Relaxed structures from a DFT study of a vacancy of N next to interstitial H in BN (P63/mmc); at the measured lattice

They can include metastable forms, forms that only their symmetry keeps from distorting, and reference structures, such as a clean host or a free molecule. Many lattices were held, and may come from another functional. Learned potentials proposed many of the starting structures, and made any amorphous part.

A supercell with the defect (84 B, 1 H and 83 N atoms, charge -1, net moment 1 μB), relaxed in HSE06:
168
Lattice="-8.764 6.5056 -6.661 -8.764 6.5056 6.661 8.764 6.5056 -6.661" pbc="T T T"
B -1.392 12.414 -12.097
N -1.298 13.792 -11.719
B 1.159 11.987 -11.575
B 0.015 11.562 -8.359
B -6.248 9.394 -8.339
B -3.743 9.396 -8.337
B -1.237 9.397 -8.333
B 1.263 9.397 -8.322
B 3.766 9.397 -8.328
N -4.997 10.118 -8.333
N -2.492 10.118 -8.34
N 0.012 10.115 -8.312
N 2.516 10.118 -8.311
B -4.996 11.564 -8.329
B -2.489 11.564 -8.348
N -6.249 12.287 -8.319
N -3.744 12.287 -8.337
N -1.24 12.286 -8.35
B -6.25 13.735 -8.316
B -3.745 13.733 -8.331
B -1.239 13.729 -8.349
N -4.997 14.456 -8.319
N -2.493 14.455 -8.337
B -4.999 15.903 -8.319
N -6.25 16.625 -8.338
N 6.233 5.127 -5.059
N -3.721 5.033 -4.975
N -1.225 5.054 -5.005
N 1.272 5.075 -4.991
B -2.486 5.767 -4.996
B 0.018 5.789 -5
B 2.514 5.81 -4.967
B 4.998 5.833 -4.958
N -7.582 7.075 -4.989
N -5.019 7.186 -4.981
N -2.498 7.214 -5.003
N 0.011 7.235 -5.002
N 2.51 7.258 -4.974
N 4.994 7.282 -4.956
B -6.322 7.841 -4.992
B -8.767 7.911 -5.025
B -3.77 7.918 -5.003
B -1.248 7.944 -5.011
B 1.26 7.97 -4.995
B 3.756 7.998 -4.965
B 6.244 8.011 -4.957
N -6.279 9.329 -5.006
N -8.755 9.384 -4.992
N -3.755 9.366 -5.021
N -1.239 9.39 -5.024
N 1.27 9.416 -5.008
N 3.773 9.446 -4.974
B -9.99 10.145 -4.975
B -7.505 10.1 -4.995
B -5.021 10.066 -5.015
B -2.498 10.096 -5.031
B 0.014 10.124 -5.026
B 2.522 10.154 -5
N -4.993 11.524 -5.016
N -2.479 11.54 -5.043
N -9.98 11.603 -4.985
N -7.491 11.561 -4.99
N 0.029 11.569 -5.037
B -3.733 12.25 -5.028
B -8.728 12.327 -4.984
B -6.233 12.272 -4.995
B -1.226 12.276 -5.04
N -6.21 13.717 -4.973
N -3.707 13.694 -5.018
N -1.209 13.722 -5.042
N -8.714 13.78 -4.972
B -4.95 14.421 -4.98
B -2.461 14.433 -5.026
B -9.924 14.595 -4.987
N -4.917 15.854 -4.951
N -9.888 16.073 -4.992
N -6.209 4.991 -4.883
N 3.761 5.094 -4.946
B -4.999 5.737 -4.945
B -7.451 14.483 -4.941
N -7.411 15.908 -4.883
B -6.155 16.576 -4.897
B -8.529 16.878 -4.917
N -1.244 12.289 -1.9
N -2.492 10.121 -1.754
N 0.01 10.121 -1.757
B -2.491 11.566 -1.808
B 0.009 11.566 -1.8
B -1.242 13.731 -1.806
B -2.493 2.89 -1.697
B 0.011 2.888 -1.701
N -3.744 3.613 -1.665
N -1.24 3.613 -1.686
N 1.263 3.612 -1.677
B -6.249 5.059 -1.659
B -3.744 5.06 -1.66
B -1.24 5.059 -1.667
B 1.264 5.058 -1.662
N -4.994 5.782 -1.653
N -2.491 5.782 -1.662
N 0.012 5.782 -1.662
B -7.499 7.224 -1.674
B -4.995 7.227 -1.668
B -2.491 7.229 -1.673
B 0.012 7.229 -1.666
N -8.752 7.949 -1.68
N -6.246 7.95 -1.67
N -3.742 7.951 -1.678
N -1.24 7.952 -1.686
N 1.263 7.952 -1.663
B -11.257 9.395 -1.667
B -8.752 9.393 -1.676
B -6.247 9.394 -1.681
B -3.742 9.397 -1.706
B -1.239 9.399 -1.728
B 1.261 9.4 -1.687
N -12.51 10.118 -1.658
N -10.005 10.117 -1.668
N -7.5 10.117 -1.673
N -4.995 10.119 -1.696
B -15.017 11.565 -1.691
B -12.51 11.564 -1.66
B -10.005 11.563 -1.664
B -7.5 11.563 -1.671
B -4.995 11.564 -1.706
N -13.762 12.287 -1.671
N -11.257 12.286 -1.662
N -8.752 12.285 -1.662
N -6.248 12.286 -1.675
N -3.745 12.288 -1.75
B -13.761 13.732 -1.676
B -11.256 13.733 -1.667
B -8.752 13.733 -1.663
B -6.249 13.733 -1.672
B -3.746 13.733 -1.729
N -15.013 14.455 -1.693
N -12.508 14.455 -1.671
N -10.004 14.454 -1.664
N -7.5 14.454 -1.656
N -4.996 14.455 -1.681
N -2.493 14.456 -1.746
N -7.498 5.783 -1.649
H -0.679 12.009 0.392
N -6.226 5.093 1.65
B -7.482 5.799 1.633
N -7.47 7.244 1.633
B -8.725 7.953 1.629
B -6.216 7.978 1.647
N -11.211 9.374 1.649
N -8.72 9.399 1.641
B -9.974 10.113 1.647
B -2.428 10.194 1.632
N -2.497 2.948 1.719
B -3.736 3.675 1.696
N -3.714 5.124 1.675
B -4.97 5.829 1.659
B -2.449 5.856 1.672
N -4.958 7.273 1.656
N -2.428 7.317 1.664
B -3.696 8.008 1.663
N -6.216 9.422 1.659
N -3.695 9.45 1.663
B -12.46 10.093 1.682
B -7.474 10.134 1.657
B -4.961 10.154 1.678
N -7.503 5.782 4.901
B -7.502 7.225 4.93
N -8.754 7.95 4.908
